Relaxed crystal structures

Ir3Ge4 (Pnma), relaxed in r2SCAN:
{"group": "Pnma", "cell": {"a": 19.534, "b": 3.83, "c": 5.971}, "sites": [["Ir", "4c", 0.0316, 0.25, 0.1904], ["Ir", "4c", 0.1762, 0.25, -0.0016], ["Ir", "4c", 0.3259, 0.25, 0.1104], ["Ge", "4c", 0.1441, 0.25, 0.3876], ["Ge", "4c", 0.2662, 0.25, 0.7088], ["Ge", "4c", 0.4096, 0.25, 0.4279], ["Ge", "4c", 0.4509, 0.25, 0.9684]]}

Rh3Ge4 (Pnma), relaxed in r2SCAN:
{"group": "Pnma", "cell": {"a": 19.505, "b": 3.735, "c": 6.02}, "sites": [["Rh", "4c", 0.0326, 0.25, 0.1811], ["Rh", "4c", 0.1763, 0.25, 0.0042], ["Rh", "4c", 0.3249, 0.25, 0.1194], ["Ge", "4c", 0.1433, 0.25, 0.3871], ["Ge", "4c", 0.2642, 0.25, 0.7152], ["Ge", "4c", 0.4102, 0.25, 0.4335], ["Ge", "4c", 0.4513, 0.25, 0.9757]]}

Ir3Sn4 (Pnma), relaxed in r2SCAN:
{"group": "Pnma", "cell": {"a": 21.089, "b": 4.13, "c": 6.323}, "sites": [["Ir", "4c", 0.0322, 0.25, 0.1879], ["Ir", "4c", 0.1763, 0.25, -0.0117], ["Ir", "4c", 0.3252, 0.25, 0.1132], ["Sn", "4c", 0.1455, 0.25, 0.3836], ["Sn", "4c", 0.2637, 0.25, 0.6911], ["Sn", "4c", 0.4095, 0.25, 0.4379], ["Sn", "4c", 0.4507, 0.25, 0.9671]]}

Ir3Al4 (Pnma), no spin, relaxed in r2SCAN:
{"group": "Pnma", "cell": {"a": 19.467, "b": 4.093, "c": 5.34}, "sites": [["Ir", "4c", 0.0352, 0.25, 0.167], ["Ir", "4c", 0.1696, 0.25, -0.0474], ["Ir", "4c", 0.3113, 0.25, 0.1211], ["Al", "4c", 0.1455, 0.25, 0.4107], ["Al", "4c", 0.2771, 0.25, 0.6628], ["Al", "4c", 0.4112, 0.25, 0.4363], ["Al", "4c", 0.4551, 0.25, 0.9493]]}

Rh3Sn4 (Pnma), relaxed in r2SCAN:
{"group": "Pnma", "cell": {"a": 21.167, "b": 4.054, "c": 6.348}, "sites": [["Rh", "4c", 0.0327, 0.25, 0.1813], ["Rh", "4c", 0.176, 0.25, -0.0127], ["Rh", "4c", 0.3245, 0.25, 0.1155], ["Sn", "4c", 0.1451, 0.25, 0.3782], ["Sn", "4c", 0.262, 0.25, 0.6901], ["Sn", "4c", 0.4098, 0.25, 0.4387], ["Sn", "4c", 0.4509, 0.25, 0.9708]]}

Ir3Sn4 (Pnma), relaxed in PBEsol:
{"group": "Pnma", "cell": {"a": 21.034, "b": 4.128, "c": 6.235}, "sites": [["Ir", "4c", 0.0321, 0.25, 0.1828], ["Ir", "4c", 0.1756, 0.25, -0.0183], ["Ir", "4c", 0.3239, 0.25, 0.1135], ["Sn", "4c", 0.1454, 0.25, 0.3836], ["Sn", "4c", 0.2647, 0.25, 0.6861], ["Sn", "4c", 0.4095, 0.25, 0.4384], ["Sn", "4c", 0.4509, 0.25, 0.9642]]}
